Relaxed structures from a DFT study of F at the coincidence interface of Mo(110) with N-terminated WC-type TaN(0001)

They can include metastable forms and reference structures, such as a clean host or a free molecule. Learned potentials proposed many of the starting structures, and made any amorphous part.

A slab (Mo89N56Ta42), relaxed in r2SCAN with the first 43 atoms held:
187
Lattice="0 7.7175 0 -13.6428 0 0 0 0 34.03" pbc="T T F"
Ta -7.311 0.34 13.397
Ta -13.247 1.516 13.412
Ta -2.503 2.002 13.376
Ta -5.38 2.527 13.371
Ta -8.296 3.112 13.43
Ta -0.578 4.255 13.393
Ta -3.467 4.739 13.373
Ta -6.343 5.292 13.394
Ta -12.262 6.477 13.447
Ta -1.54 6.986 13.381
Ta -4.421 7.488 13.366
Ta -10.272 0.92 13.471
Ta -11.268 3.704 13.487
Ta -9.288 5.874 13.455
N -6.949 1.996 14.668
N -7.91 4.771 14.691
N -5.987 6.945 14.685
N -8.869 7.511 14.684
N -12.034 0.483 14.808
N -1.248 0.929 14.797
N -4.09 1.382 14.767
N -9.873 2.564 14.752
N -13.005 3.226 14.801
N -2.207 3.646 14.785
N -5.044 4.138 14.751
N -0.305 5.943 14.792
N -3.147 6.373 14.777
N -10.993 5.407 14.867
Mo -2.553 1.939 16.229
Mo -5.4 2.187 16.242
Mo -0.736 4.326 16.245
Mo -3.5 4.634 16.224
Mo -1.613 6.983 16.233
Mo -4.436 7.294 16.222
Mo -13.432 1.659 16.27
Mo -9.119 4.539 16.331
Mo -6.352 4.677 16.347
Mo -12.505 6.724 16.314
Mo -10.798 1.793 16.408
Mo -8.129 2.03 16.39
Mo -9.86 7.12 16.394
Mo -7.203 7.239 16.376
Mo -11.783 4.179 16.456
Ta -11.218 3.712 5.706
N -9.915 2.583 6.397
N -12.86 3.142 6.377
N -10.911 5.405 6.401
N -1.097 0.981 6.539
N -4.059 1.499 6.526
N -2.051 3.723 6.54
N -5.053 4.273 6.537
N -0.069 5.859 6.537
N -3.044 6.462 6.526
N -6.018 6.988 6.538
N -11.84 0.485 6.563
N -7.052 2.055 6.553
N -8.1 4.775 6.554
N -8.993 7.563 6.584
Ta -2.465 2.031 7.541
Ta -5.42 2.574 7.549
Ta -3.441 4.772 7.535
Ta -1.42 6.995 7.534
Ta -4.421 7.52 7.536
Ta -7.358 0.348 7.567
Ta -13.165 1.506 7.611
Ta -8.347 3.103 7.629
Ta -0.466 4.225 7.59
Ta -6.452 5.303 7.564
Ta -9.357 5.911 7.646
Ta -12.156 6.505 7.638
Ta -10.242 0.967 7.652
N -1.191 0.898 9.136
N -4.118 1.445 9.109
N -7.027 2.011 9.147
N -12.973 3.1 9.15
N -2.177 3.663 9.124
N -5.094 4.199 9.123
N -0.204 5.885 9.133
N -3.15 6.409 9.106
N -6.069 6.958 9.128
N -11.906 0.383 9.179
N -9.866 2.51 9.181
N -8.006 4.769 9.151
N -10.909 5.448 9.185
N -8.979 7.526 9.191
Ta -11.255 3.684 10.441
Ta -7.35 0.348 10.533
Ta -13.217 1.48 10.538
Ta -2.493 2.004 10.502
Ta -5.406 2.549 10.505
Ta -8.328 3.107 10.55
Ta -0.543 4.22 10.518
Ta -3.465 4.757 10.496
Ta -6.38 5.307 10.52
Ta -1.517 6.973 10.507
Ta -4.436 7.508 10.494
Ta -10.27 0.928 10.576
Ta -9.312 5.879 10.567
Ta -12.224 6.442 10.56
N -4.102 1.437 11.936
N -2.166 3.66 11.948
N -5.073 4.195 11.943
N -3.133 6.405 11.937
N -6.041 6.951 11.945
N -11.914 0.391 12.016
N -1.195 0.918 11.959
N -7.02 2 11.959
N -9.963 2.583 12.004
N -12.88 3.15 11.978
N -8 4.766 11.984
N -10.943 5.328 12.011
N -0.22 5.894 11.978
N -8.98 7.526 11.999
Mo -0.847 0.584 18.5
Mo -6.306 0.711 18.495
Mo -3.576 0.686 18.474
Mo -1.767 3.198 18.495
Mo -7.241 3.281 18.495
Mo -4.484 3.278 18.481
Mo -13.59 5.702 18.544
Mo -8.166 5.826 18.526
Mo -2.666 5.804 18.478
Mo -5.401 5.853 18.478
Mo -11.803 0.549 18.596
Mo -9.062 0.659 18.606
Mo -12.707 3.111 18.62
Mo -9.975 3.193 18.626
Mo -10.878 5.727 18.612
Mo -5.418 1.979 20.74
Mo -2.69 1.951 20.735
Mo -3.603 4.538 20.729
Mo -4.502 7.118 20.733
Mo -1.788 7.083 20.745
Mo -13.619 1.92 20.777
Mo -10.87 1.915 20.819
Mo -8.13 1.938 20.788
Mo -11.799 4.484 20.811
Mo -9.037 4.497 20.797
Mo -6.319 4.544 20.76
Mo -0.883 4.507 20.762
Mo -12.703 7.06 20.787
Mo -9.955 7.059 20.802
Mo -7.218 7.097 20.769
Mo -11.795 0.637 23.009
Mo -3.607 0.642 22.954
Mo -0.884 0.641 22.985
Mo -9.047 0.652 23.006
Mo -6.324 0.651 22.981
Mo -12.705 3.211 23.009
Mo -9.969 3.218 23.009
Mo -7.224 3.238 23.01
Mo -4.511 3.214 22.973
Mo -1.802 3.217 22.983
Mo -13.622 5.786 22.999
Mo -10.871 5.787 23.018
Mo -8.142 5.803 23.015
Mo -5.43 5.782 22.982
Mo -2.698 5.789 22.966
Mo -13.615 1.931 25.246
Mo -8.15 1.918 25.18
Mo -5.438 1.949 25.21
Mo -2.695 1.947 25.199
Mo -11.792 4.496 25.249
Mo -3.628 4.534 25.223
Mo -0.883 4.507 25.235
Mo -9.969 7.054 25.23
Mo -7.201 7.065 25.238
Mo -4.499 7.086 25.157
Mo -1.8 7.098 25.241
Mo -10.868 1.903 25.265
Mo -9.032 4.474 25.252
Mo -6.321 4.505 25.267
Mo -12.706 7.07 25.251
Mo -3.694 0.698 27.339
Mo -9.96 3.143 27.328
Mo -1.819 3.225 27.34
Mo -4.42 3.278 27.312
Mo -8.258 5.693 27.338
Mo -2.722 5.848 27.312
Mo -11.791 0.607 27.365
Mo -8.986 0.552 27.362
Mo -0.896 0.671 27.356
Mo -12.678 3.227 27.362
Mo -10.869 5.765 27.355
Mo -0.009 5.771 27.358
Mo -6.76 1.76 27.518
Mo -5.889 7.158 27.53

A slab (FMo89N56Ta42), relaxed in r2SCAN with the first 43 atoms held:
188
Lattice="0 7.7175 0 -13.6428 0 0 0 0 34.03" pbc="T T F"
Ta -7.311 0.34 13.397
Ta -13.247 1.516 13.412
Ta -2.503 2.002 13.376
Ta -5.38 2.527 13.371
Ta -8.296 3.112 13.43
Ta -0.578 4.255 13.393
Ta -3.467 4.739 13.373
Ta -6.343 5.292 13.394
Ta -12.262 6.477 13.447
Ta -1.54 6.986 13.381
Ta -4.421 7.488 13.366
Ta -10.272 0.92 13.471
Ta -11.268 3.704 13.487
Ta -9.288 5.874 13.455
N -6.949 1.996 14.668
N -7.91 4.771 14.691
N -5.987 6.945 14.685
N -8.869 7.511 14.684
N -12.034 0.483 14.808
N -1.248 0.929 14.797
N -4.09 1.382 14.767
N -9.873 2.564 14.752
N -13.005 3.226 14.801
N -2.207 3.646 14.785
N -5.044 4.138 14.751
N -0.305 5.943 14.792
N -3.147 6.373 14.777
N -10.993 5.407 14.867
Mo -2.553 1.939 16.229
Mo -5.4 2.187 16.242
Mo -0.736 4.326 16.245
Mo -3.5 4.634 16.224
Mo -1.613 6.983 16.233
Mo -4.436 7.294 16.222
Mo -13.432 1.659 16.27
Mo -9.119 4.539 16.331
Mo -6.352 4.677 16.347
Mo -12.505 6.724 16.314
Mo -10.798 1.793 16.408
Mo -8.129 2.03 16.39
Mo -9.86 7.12 16.394
Mo -7.203 7.239 16.376
Mo -11.783 4.179 16.456
N -1.131 0.95 6.517
N -4.055 1.507 6.498
N -6.982 2.057 6.526
N -12.826 3.148 6.547
N -2.105 3.709 6.507
N -5.031 4.264 6.503
N -7.957 4.81 6.543
N -0.157 5.908 6.531
N -3.08 6.467 6.499
N -6.007 7.019 6.512
N -11.853 0.389 6.557
N -9.905 2.596 6.564
N -10.879 5.35 6.565
N -8.931 7.561 6.554
Ta -2.457 2.038 7.529
Ta -5.387 2.59 7.528
Ta -3.433 4.795 7.524
Ta -6.365 5.345 7.542
Ta -1.482 6.996 7.541
Ta -4.41 7.552 7.521
Ta -7.344 0.381 7.556
Ta -10.271 0.921 7.597
Ta -13.181 1.476 7.572
Ta -8.321 3.134 7.576
Ta -11.241 3.676 7.6
Ta -0.509 4.237 7.557
Ta -9.297 5.886 7.591
Ta -12.211 6.434 7.588
N -1.173 0.915 9.124
N -4.11 1.458 9.104
N -7.05 2.009 9.132
N -2.151 3.668 9.113
N -5.091 4.213 9.109
N -8.026 4.767 9.15
N -0.197 5.879 9.14
N -3.129 6.421 9.106
N -6.071 6.968 9.118
N -11.9 0.367 9.166
N -9.968 2.568 9.173
N -12.867 3.125 9.156
N -10.934 5.325 9.175
N -8.999 7.526 9.162
Ta -7.361 0.352 10.521
Ta -13.203 1.473 10.536
Ta -2.483 2.011 10.494
Ta -5.409 2.554 10.493
Ta -8.336 3.112 10.542
Ta -0.534 4.226 10.519
Ta -3.458 4.762 10.489
Ta -6.385 5.311 10.509
Ta -1.508 6.977 10.504
Ta -4.433 7.515 10.487
Ta -10.284 0.916 10.566
Ta -11.256 3.676 10.572
Ta -9.31 5.872 10.559
Ta -12.229 6.434 10.555
N -4.101 1.441 11.929
N -2.164 3.663 11.944
N -5.073 4.197 11.937
N -3.132 6.407 11.933
N -6.044 6.954 11.939
N -11.914 0.385 12.007
N -1.191 0.92 11.956
N -7.022 2.002 11.95
N -9.959 2.572 12.016
N -12.885 3.145 11.994
N -8.001 4.765 11.974
N -10.94 5.336 12.027
N -0.218 5.893 11.973
N -8.982 7.523 11.99
Mo -0.848 0.585 18.503
Mo -6.306 0.711 18.496
Mo -3.576 0.688 18.473
Mo -1.766 3.2 18.493
Mo -7.241 3.281 18.494
Mo -4.482 3.28 18.484
Mo -13.587 5.705 18.542
Mo -8.165 5.827 18.526
Mo -2.665 5.808 18.476
Mo -5.399 5.857 18.478
Mo -11.802 0.552 18.595
Mo -9.063 0.658 18.604
Mo -12.71 3.114 18.62
Mo -9.973 3.192 18.625
Mo -10.878 5.728 18.61
Mo -2.693 1.948 20.739
Mo -5.415 1.982 20.735
Mo -3.604 4.539 20.729
Mo -4.502 7.121 20.732
Mo -1.787 7.085 20.741
Mo -13.615 1.922 20.774
Mo -10.866 1.914 20.817
Mo -8.123 1.946 20.794
Mo -11.791 4.488 20.812
Mo -9.035 4.499 20.791
Mo -6.318 4.546 20.755
Mo -0.889 4.509 20.765
Mo -12.704 7.062 20.785
Mo -9.951 7.067 20.799
Mo -7.221 7.1 20.769
Mo -11.789 0.641 23.012
Mo -6.317 0.65 22.995
Mo -9.041 0.658 23.02
Mo -3.614 0.656 22.97
Mo -0.887 0.651 22.986
Mo -12.704 3.217 23.003
Mo -9.959 3.217 23.021
Mo -7.227 3.221 23.011
Mo -4.509 3.227 22.974
Mo -1.793 3.222 22.971
Mo -13.618 5.791 22.988
Mo -10.869 5.79 23.007
Mo -8.136 5.794 23.011
Mo -5.425 5.788 22.982
Mo -2.707 5.799 22.981
Mo -13.612 1.942 25.233
Mo -2.708 1.939 25.229
Mo -5.439 1.954 25.245
Mo -11.785 4.514 25.225
Mo -6.316 4.499 25.247
Mo -3.598 4.524 25.205
Mo -0.878 4.508 25.231
Mo -12.706 7.077 25.234
Mo -9.962 7.075 25.235
Mo -7.242 7.07 25.214
Mo -4.52 7.096 25.239
Mo -1.787 7.095 25.214
Mo -10.874 1.93 25.253
Mo -8.122 1.929 25.257
Mo -9.024 4.478 25.252
Mo -9.024 0.573 27.33
Mo -10.053 3.223 27.343
Mo -1.822 3.242 27.345
Mo -13.61 5.761 27.349
Mo -8.144 5.822 27.318
Mo -5.413 5.836 27.305
Mo -2.695 5.837 27.339
Mo -11.815 0.614 27.356
Mo -6.4 0.619 27.394
Mo -3.57 0.627 27.366
Mo -0.894 0.689 27.355
Mo -12.652 3.205 27.365
Mo -4.42 3.303 27.399
Mo -10.877 5.786 27.352
F -5.044 1.663 28.747

A slab (FMo89N56Ta42), relaxed in r2SCAN with the first 43 atoms held:
188
Lattice="0 7.7175 0 -13.6428 0 0 0 0 34.03" pbc="T T F"
Ta -7.311 0.34 13.397
Ta -13.247 1.516 13.412
Ta -2.503 2.002 13.376
Ta -5.38 2.527 13.371
Ta -8.296 3.112 13.43
Ta -0.578 4.255 13.393
Ta -3.467 4.739 13.373
Ta -6.343 5.292 13.394
Ta -12.262 6.477 13.447
Ta -1.54 6.986 13.381
Ta -4.421 7.488 13.366
Ta -10.272 0.92 13.471
Ta -11.268 3.704 13.487
Ta -9.288 5.874 13.455
N -6.949 1.996 14.668
N -7.91 4.771 14.691
N -5.987 6.945 14.685
N -8.869 7.511 14.684
N -12.034 0.483 14.808
N -1.248 0.929 14.797
N -4.09 1.382 14.767
N -9.873 2.564 14.752
N -13.005 3.226 14.801
N -2.207 3.646 14.785
N -5.044 4.138 14.751
N -0.305 5.943 14.792
N -3.147 6.373 14.777
N -10.993 5.407 14.867
Mo -2.553 1.939 16.229
Mo -5.4 2.187 16.242
Mo -0.736 4.326 16.245
Mo -3.5 4.634 16.224
Mo -1.613 6.983 16.233
Mo -4.436 7.294 16.222
Mo -13.432 1.659 16.27
Mo -9.119 4.539 16.331
Mo -6.352 4.677 16.347
Mo -12.505 6.724 16.314
Mo -10.798 1.793 16.408
Mo -8.129 2.03 16.39
Mo -9.86 7.12 16.394
Mo -7.203 7.239 16.376
Mo -11.783 4.179 16.456
N -1.133 0.951 6.517
N -4.057 1.508 6.498
N -6.984 2.058 6.526
N -12.828 3.149 6.547
N -2.106 3.71 6.507
N -5.032 4.265 6.503
N -7.958 4.811 6.543
N -0.159 5.909 6.531
N -3.081 6.468 6.499
N -6.008 7.02 6.512
N -11.855 0.39 6.557
N -9.906 2.597 6.564
N -10.88 5.351 6.565
N -8.933 7.562 6.555
Ta -2.457 2.038 7.529
Ta -5.388 2.59 7.528
Ta -3.433 4.796 7.523
Ta -6.366 5.345 7.542
Ta -1.482 6.997 7.541
Ta -4.41 7.552 7.521
Ta -7.344 0.381 7.556
Ta -10.271 0.921 7.597
Ta -13.181 1.476 7.572
Ta -8.321 3.134 7.576
Ta -11.241 3.676 7.6
Ta -0.509 4.237 7.557
Ta -9.297 5.886 7.591
Ta -12.211 6.434 7.588
N -1.173 0.915 9.124
N -4.109 1.458 9.104
N -7.05 2.009 9.132
N -2.151 3.668 9.113
N -5.091 4.213 9.109
N -8.026 4.767 9.15
N -0.197 5.879 9.14
N -3.129 6.421 9.106
N -6.071 6.968 9.118
N -11.9 0.367 9.166
N -9.968 2.568 9.173
N -12.867 3.125 9.156
N -10.934 5.325 9.175
N -8.999 7.526 9.162
Ta -7.361 0.352 10.521
Ta -13.203 1.473 10.536
Ta -2.483 2.011 10.493
Ta -5.409 2.554 10.493
Ta -8.336 3.112 10.542
Ta -0.533 4.226 10.519
Ta -3.458 4.762 10.489
Ta -6.385 5.311 10.509
Ta -1.508 6.977 10.504
Ta -4.433 7.515 10.487
Ta -10.284 0.916 10.566
Ta -11.256 3.676 10.572
Ta -9.31 5.872 10.559
Ta -12.229 6.434 10.555
N -4.101 1.441 11.929
N -2.164 3.663 11.944
N -5.073 4.197 11.937
N -3.132 6.407 11.933
N -6.044 6.954 11.939
N -11.914 0.385 12.007
N -1.191 0.92 11.956
N -7.022 2.002 11.95
N -9.959 2.572 12.016
N -12.885 3.145 11.994
N -8.001 4.765 11.974
N -10.94 5.336 12.027
N -0.218 5.893 11.973
N -8.981 7.523 11.99
Mo -0.844 0.587 18.499
Mo -6.304 0.714 18.495
Mo -3.574 0.689 18.473
Mo -1.765 3.2 18.494
Mo -7.24 3.282 18.496
Mo -4.481 3.282 18.482
Mo -13.586 5.705 18.544
Mo -8.163 5.829 18.527
Mo -2.663 5.809 18.474
Mo -5.398 5.857 18.479
Mo -11.8 0.554 18.595
Mo -9.06 0.66 18.605
Mo -12.705 3.115 18.619
Mo -9.971 3.195 18.625
Mo -10.874 5.73 18.611
Mo -5.412 1.985 20.737
Mo -2.686 1.953 20.731
Mo -3.602 4.542 20.732
Mo -4.499 7.125 20.73
Mo -1.785 7.087 20.741
Mo -13.612 1.928 20.774
Mo -10.858 1.92 20.818
Mo -8.119 1.95 20.793
Mo -11.785 4.493 20.814
Mo -9.027 4.506 20.796
Mo -0.882 4.513 20.759
Mo -6.316 4.552 20.755
Mo -12.698 7.067 20.782
Mo -9.946 7.071 20.8
Mo -7.216 7.103 20.772
Mo -11.784 0.647 23.009
Mo -0.878 0.649 22.977
Mo -9.031 0.662 23.024
Mo -6.318 0.661 22.99
Mo -3.612 0.655 22.966
Mo -12.698 3.22 23
Mo -9.954 3.223 23.019
Mo -7.225 3.228 23.016
Mo -4.507 3.232 22.971
Mo -1.792 3.226 22.975
Mo -13.612 5.793 22.988
Mo -10.862 5.793 23.006
Mo -8.134 5.799 23.02
Mo -5.421 5.793 22.991
Mo -2.696 5.8 22.971
Mo -13.606 1.944 25.233
Mo -10.864 1.946 25.248
Mo -2.684 1.941 25.198
Mo -5.425 1.955 25.234
Mo -11.779 4.52 25.223
Mo -3.601 4.522 25.236
Mo -0.871 4.512 25.228
Mo -12.695 7.083 25.228
Mo -9.958 7.092 25.237
Mo -7.21 7.082 25.248
Mo -4.482 7.094 25.192
Mo -1.776 7.09 25.207
Mo -8.124 1.944 25.26
Mo -9.019 4.506 25.274
Mo -6.3 4.533 25.255
Mo -9.059 0.576 27.319
Mo -6.284 0.639 27.299
Mo -3.598 0.633 27.331
Mo -0.88 0.672 27.343
Mo -10.067 3.225 27.348
Mo -13.597 5.762 27.345
Mo -2.703 5.826 27.342
Mo -11.805 0.616 27.355
Mo -12.663 3.215 27.363
Mo -4.374 3.165 27.351
Mo -1.823 3.226 27.36
Mo -10.868 5.787 27.364
Mo -8.198 5.836 27.391
Mo -5.413 5.822 27.396
F -6.823 5.121 28.798

A slab (FMo88N56Ta42), relaxed in r2SCAN with the first 43 atoms held:
187
Lattice="0 7.7175 0 -13.6428 0 0 0 0 34.03" pbc="T T F"
Ta -7.311 0.34 13.397
Ta -13.247 1.516 13.412
Ta -2.503 2.002 13.376
Ta -5.38 2.527 13.371
Ta -8.296 3.112 13.43
Ta -0.578 4.255 13.393
Ta -3.467 4.739 13.373
Ta -6.343 5.292 13.394
Ta -12.262 6.477 13.447
Ta -1.54 6.986 13.381
Ta -4.421 7.488 13.366
Ta -10.272 0.92 13.471
Ta -11.268 3.704 13.487
Ta -9.288 5.874 13.455
N -6.949 1.996 14.668
N -7.91 4.771 14.691
N -5.987 6.945 14.685
N -8.869 7.511 14.684
N -12.034 0.483 14.808
N -1.248 0.929 14.797
N -4.09 1.382 14.767
N -9.873 2.564 14.752
N -13.005 3.226 14.801
N -2.207 3.646 14.785
N -5.044 4.138 14.751
N -0.305 5.943 14.792
N -3.147 6.373 14.777
N -10.993 5.407 14.867
Mo -2.553 1.939 16.229
Mo -5.4 2.187 16.242
Mo -0.736 4.326 16.245
Mo -3.5 4.634 16.224
Mo -1.613 6.983 16.233
Mo -4.436 7.294 16.222
Mo -13.432 1.659 16.27
Mo -9.119 4.539 16.331
Mo -6.352 4.677 16.347
Mo -12.505 6.724 16.314
Mo -10.798 1.793 16.408
Mo -8.129 2.03 16.39
Mo -9.86 7.12 16.394
Mo -7.203 7.239 16.376
Mo -11.783 4.179 16.456
N -1.132 0.95 6.517
N -4.057 1.506 6.498
N -6.984 2.057 6.526
N -12.827 3.148 6.546
N -2.106 3.709 6.507
N -5.033 4.264 6.503
N -7.959 4.81 6.542
N -0.158 5.908 6.531
N -3.081 6.467 6.499
N -6.009 7.019 6.512
N -11.854 0.389 6.556
N -9.906 2.596 6.564
N -10.88 5.35 6.565
N -8.933 7.561 6.554
Ta -2.458 2.037 7.53
Ta -5.388 2.59 7.528
Ta -3.433 4.795 7.524
Ta -6.365 5.345 7.542
Ta -1.483 6.996 7.541
Ta -4.41 7.551 7.522
Ta -7.344 0.381 7.556
Ta -10.271 0.922 7.597
Ta -13.181 1.476 7.572
Ta -8.321 3.134 7.576
Ta -11.241 3.677 7.599
Ta -0.51 4.237 7.556
Ta -9.297 5.886 7.59
Ta -12.212 6.434 7.587
N -1.174 0.915 9.124
N -4.109 1.458 9.104
N -7.05 2.01 9.132
N -2.151 3.669 9.113
N -5.091 4.213 9.109
N -8.026 4.767 9.15
N -0.198 5.879 9.139
N -3.129 6.421 9.106
N -6.071 6.968 9.118
N -11.9 0.367 9.166
N -9.968 2.568 9.173
N -12.867 3.125 9.156
N -10.934 5.325 9.175
N -8.999 7.525 9.162
Ta -7.361 0.352 10.521
Ta -13.203 1.473 10.535
Ta -2.483 2.011 10.494
Ta -5.409 2.554 10.493
Ta -8.336 3.112 10.542
Ta -0.534 4.226 10.519
Ta -3.458 4.762 10.489
Ta -6.385 5.311 10.509
Ta -1.508 6.977 10.504
Ta -4.433 7.515 10.487
Ta -10.284 0.916 10.566
Ta -11.256 3.676 10.572
Ta -9.31 5.872 10.558
Ta -12.229 6.434 10.555
N -4.101 1.441 11.929
N -2.164 3.663 11.944
N -5.073 4.197 11.937
N -3.132 6.407 11.933
N -6.044 6.954 11.939
N -11.914 0.385 12.007
N -1.191 0.92 11.956
N -7.022 2.002 11.95
N -9.959 2.572 12.016
N -12.885 3.145 11.994
N -8.001 4.765 11.974
N -10.94 5.336 12.027
N -0.218 5.893 11.973
N -8.982 7.523 11.99
Mo -0.847 0.589 18.503
Mo -6.298 0.716 18.497
Mo -3.573 0.692 18.472
Mo -1.767 3.201 18.496
Mo -7.24 3.284 18.492
Mo -4.48 3.283 18.482
Mo -13.589 5.708 18.544
Mo -8.162 5.832 18.527
Mo -2.663 5.811 18.481
Mo -5.395 5.857 18.478
Mo -11.799 0.554 18.595
Mo -9.059 0.664 18.601
Mo -12.711 3.117 18.62
Mo -9.973 3.199 18.623
Mo -10.88 5.732 18.609
Mo -5.412 1.982 20.735
Mo -2.685 1.955 20.739
Mo -3.598 4.544 20.733
Mo -4.499 7.121 20.74
Mo -13.612 1.932 20.771
Mo -10.865 1.924 20.808
Mo -8.121 1.946 20.781
Mo -11.792 4.496 20.814
Mo -9.03 4.505 20.791
Mo -0.889 4.517 20.765
Mo -6.309 4.553 20.753
Mo -12.707 7.072 20.789
Mo -9.945 7.073 20.801
Mo -7.214 7.101 20.754
Mo -1.789 7.09 20.752
Mo -11.788 0.649 22.996
Mo -0.888 0.646 23.002
Mo -9.036 0.656 22.998
Mo -6.31 0.666 22.991
Mo -3.603 0.653 22.975
Mo -12.705 3.227 22.992
Mo -9.953 3.227 23.003
Mo -7.221 3.248 23.002
Mo -4.497 3.245 22.977
Mo -1.787 3.231 22.977
Mo -13.618 5.799 22.999
Mo -10.87 5.797 23.003
Mo -8.127 5.808 23.01
Mo -5.413 5.81 22.98
Mo -2.692 5.807 22.985
Mo -13.604 1.938 25.219
Mo -10.869 1.944 25.225
Mo -5.429 1.938 25.176
Mo -8.135 1.95 25.22
Mo -2.714 1.955 25.236
Mo -11.781 4.513 25.225
Mo -3.624 4.515 25.217
Mo -12.695 7.076 25.24
Mo -9.957 7.098 25.226
Mo -7.204 7.061 25.236
Mo -4.488 7.089 25.233
Mo -9.045 4.524 25.252
Mo -6.285 4.516 25.254
Mo -0.899 4.528 25.251
Mo -1.8 7.086 25.25
Mo -9.061 0.637 27.342
Mo -6.315 0.727 27.281
Mo -0.838 0.744 27.296
Mo -3.658 0.78 27.283
Mo -7.205 3.175 27.305
Mo -13.535 5.82 27.326
Mo -8.184 5.779 27.311
Mo -11.758 0.667 27.35
Mo -9.985 3.218 27.35
Mo -4.469 3.203 27.385
Mo -1.711 3.228 27.357
Mo -12.69 3.27 27.352
Mo -10.87 5.803 27.361
F -3.115 3.978 28.747
